Relaxed structures from a DFT study of gaseous AgMe; name: methylsilver

They can include metastable forms and fragments. An ion may have rearranged or come apart. Learned potentials proposed many of the starting structures.

The neutral form of AgMe (1 Ag, 1 C and 3 H atoms, singlet), relaxed in ωB97X-D3(BJ):
5
pbc="F F F"
Ag 0.539 -1.1 1.432
C -0.059 0.12 -0.157
H -1.035 0.547 0.074
H -0.12 -0.483 -1.062
H 0.675 0.916 -0.287

The cation of AgMe (1 Ag, 1 C and 3 H atoms, charge +1, doublet), relaxed in ωB97X-D3(BJ):
5
pbc="F F F"
Ag 0.094 0.63 -1.81
C -0.018 -0.118 0.338
H 1.009 -0.462 0.443
H -0.291 0.817 0.821
H -0.794 -0.868 0.208

The anion of AgMe (1 Ag, 1 C and 3 H atoms, charge -1, doublet), relaxed in ωB97X-D3(BJ):
5
pbc="F F F"
Ag 1.796 -0.759 -0.251
C -0.186 0.079 0.026
H -0.864 -0.271 -0.762
H -0.148 1.174 -0.01
H -0.598 -0.223 0.997
